Relaxed point defects in HfAl8C7 (R-3m)

Each is one defect in a periodic cell, named by the atoms that it adds and removes. Nearby atoms may have rearranged, and its site needn't be the most stable one. Unless it was free, the lattice is the bulk crystal's, which may come from another functional.

One Al vacancy (Al111C98Hf14), relaxed in r2SCAN:
223
Lattice="8.3262 2.8843 0 1.6652 8.6528 0 1.6652 0.9614 38.5537" pbc="T T T"
Hf 3.331 1.924 1.327
Hf 1.664 4.807 1.326
Hf 4.995 4.807 1.326
Hf 8.327 4.806 1.326
Hf 3.331 7.692 1.326
Hf 6.661 7.691 1.326
Hf 8.326 10.576 1.325
C 1.665 0.961 2.696
C 3.331 3.846 2.696
C 6.661 3.846 2.697
C 1.665 6.73 2.697
C 4.996 6.73 2.696
C 8.326 6.73 2.696
C 6.661 9.614 2.697
Al 1.665 2.884 3.61
Al 4.997 2.884 3.611
Al 3.33 5.768 3.61
Al 6.661 5.768 3.61
Al 4.996 8.653 3.61
Al 8.326 8.653 3.611
Al 9.991 11.536 3.611
C 1.665 2.884 5.544
C 4.996 2.884 5.544
C 3.331 5.768 5.544
C 6.661 5.768 5.544
C 4.996 8.653 5.544
C 8.326 8.653 5.544
C 9.992 11.537 5.544
Al 1.665 0.961 5.866
Al 3.331 3.846 5.866
Al 6.661 3.846 5.866
Al 1.665 6.73 5.866
Al 4.996 6.73 5.866
Al 8.326 6.73 5.866
Al 6.661 9.614 5.866
Al 1.665 2.884 7.698
Al 4.996 2.884 7.698
Al 3.331 5.768 7.698
Al 6.661 5.768 7.698
Al 4.996 8.653 7.698
Al 8.326 8.653 7.698
Al 9.992 11.537 7.698
C 1.665 0.961 8.047
C 3.331 3.845 8.047
C 6.661 3.846 8.047
C 1.665 6.73 8.047
C 4.996 6.73 8.047
C 8.326 6.73 8.047
C 6.661 9.614 8.047
Al 1.665 0.961 9.963
Al 3.331 3.845 9.963
Al 6.661 3.846 9.963
Al 4.996 6.73 9.963
Al 8.326 6.73 9.963
Al 6.661 9.614 9.963
Al 9.992 9.614 9.963
C 1.665 2.884 10.961
C 4.996 2.884 10.961
C 3.331 5.768 10.961
C 6.661 5.768 10.961
C 4.996 8.653 10.961
C 8.326 8.653 10.961
C 9.992 11.537 10.961
Al 3.331 1.923 11.954
Al 1.665 4.807 11.954
Al 4.996 4.807 11.954
Al 8.326 4.807 11.954
Al 3.331 7.691 11.954
Al 6.661 7.691 11.954
Al 8.326 10.575 11.954
C 3.331 1.923 13.871
C 1.665 4.807 13.871
C 4.996 4.807 13.871
C 8.326 4.807 13.871
C 3.331 7.691 13.871
C 6.661 7.691 13.871
C 8.326 10.575 13.871
Al 1.665 2.884 14.213
Al 4.996 2.884 14.213
Al 3.33 5.769 14.213
Al 6.661 5.768 14.213
Al 4.996 8.653 14.213
Al 8.326 8.652 14.213
Al 9.992 11.537 14.214
Al 3.331 1.923 16.04
Al 1.665 4.807 16.04
Al 4.996 4.807 16.04
Al 8.326 4.807 16.041
Al 3.331 7.692 16.041
Al 6.661 7.691 16.04
Al 8.326 10.575 16.04
C 1.665 2.884 16.377
C 4.996 2.884 16.377
C 3.33 5.768 16.377
C 6.661 5.768 16.376
C 4.996 8.653 16.377
C 8.326 8.652 16.376
C 9.991 11.537 16.376
Al 1.663 2.883 18.296
Al 4.997 2.883 18.296
Al 3.331 5.771 18.296
Al 6.657 5.768 18.296
Al 8.328 8.65 18.296
Al 4.997 8.656 18.297
Al 9.991 11.537 18.296
C 3.333 1.921 19.283
C 4.996 4.81 19.283
C 8.326 4.805 19.282
C 3.329 7.692 19.282
C 6.661 7.691 19.283
C 9.989 7.69 19.283
C 8.328 10.576 19.282
Al 1.665 0.961 20.29
Al 3.33 3.846 20.28
Al 6.661 3.846 20.29
Al 4.991 6.74 20.289
Al 8.32 6.721 20.289
Al 6.672 9.613 20.289
Al 9.991 9.614 20.29
C 1.669 0.964 22.205
C 3.33 3.846 22.189
C 6.657 3.848 22.205
C 4.987 6.749 22.205
C 8.314 6.713 22.205
C 6.681 9.613 22.205
C 9.991 9.61 22.206
Al 3.344 1.915 22.564
Al 4.995 4.823 22.564
Al 8.326 4.791 22.586
Al 3.316 7.699 22.586
Al 6.661 7.691 22.576
Al 9.977 7.683 22.564
Al 8.34 10.584 22.586
Al 1.678 0.971 24.432
Al 3.33 3.846 24.352
Al 6.646 3.852 24.432
Al 8.314 6.702 24.415
Al 4.978 6.754 24.415
Al 6.691 9.617 24.415
Al 9.993 9.598 24.432
C 3.36 1.931 24.673
C 4.974 4.829 24.673
C 8.324 4.788 24.747
C 3.314 7.703 24.747
C 6.661 7.691 24.716
C 9.983 7.662 24.673
C 8.344 10.584 24.747
Al 3.383 1.945 26.606
Al 4.95 4.842 26.606
Al 9.983 7.634 26.606
Al 8.319 4.668 26.731
Al 6.661 7.692 26.654
Al 3.214 7.767 26.731
Al 8.45 10.639 26.731
C 1.796 1.04 27.507
C 6.527 3.92 27.507
C 9.994 9.461 27.507
C 3.33 3.846 27.588
C 8.309 6.7 27.608
C 4.978 6.76 27.608
C 6.695 9.615 27.608
Al 1.672 2.838 28.538
Al 5.032 2.914 28.537
Al 6.643 5.726 28.543
Al 3.287 5.786 28.537
Al 4.967 8.69 28.543
Al 8.372 8.659 28.543
C 4.997 2.89 30.481
C 3.325 5.768 30.481
C 6.656 5.766 30.486
C 9.995 5.764 30.482
C 4.996 8.658 30.486
C 8.33 8.65 30.486
C 9.991 11.537 30.624
Al 1.647 0.95 30.757
Al 3.33 3.846 30.801
Al 6.679 3.836 30.757
Al 4.991 6.733 30.788
Al 8.326 6.725 30.788
Al 6.665 9.617 30.788
Al 9.99 9.636 30.757
Al 4.999 2.885 32.632
Al 3.328 5.771 32.631
Al 6.657 5.768 32.628
Al 9.991 5.765 32.632
Al 4.996 8.656 32.628
Al 8.329 8.65 32.629
Al 9.991 11.537 32.734
C 1.674 0.966 33.009
C 3.33 3.846 32.985
C 6.653 3.851 33.008
C 4.993 6.733 32.985
C 8.325 6.726 32.985
C 6.664 9.615 32.985
C 9.99 9.605 33.008
Al 1.671 0.964 34.942
Al 3.33 3.846 34.919
Al 6.656 3.85 34.942
Al 4.994 6.73 34.919
Al 8.327 6.728 34.919
Al 6.662 9.616 34.919
Al 9.99 9.609 34.942
C 4.996 2.886 35.848
C 3.329 5.768 35.848
C 6.66 5.768 35.848
C 9.992 5.767 35.848
C 4.996 8.653 35.848
C 8.327 8.652 35.848
C 9.991 11.537 35.847
Hf 3.332 1.924 37.215
Hf 4.994 4.808 37.216
Hf 8.326 4.808 37.217
Hf 3.331 7.691 37.217
Hf 6.661 7.691 37.211
Hf 9.991 7.689 37.215
Hf 8.325 10.575 37.217
C 1.665 0.962 38.549
C 3.33 3.846 38.548
C 6.661 3.846 38.549
C 4.996 6.73 38.546
C 8.326 6.73 38.546
C 6.661 9.614 38.546
C 9.992 9.614 38.549
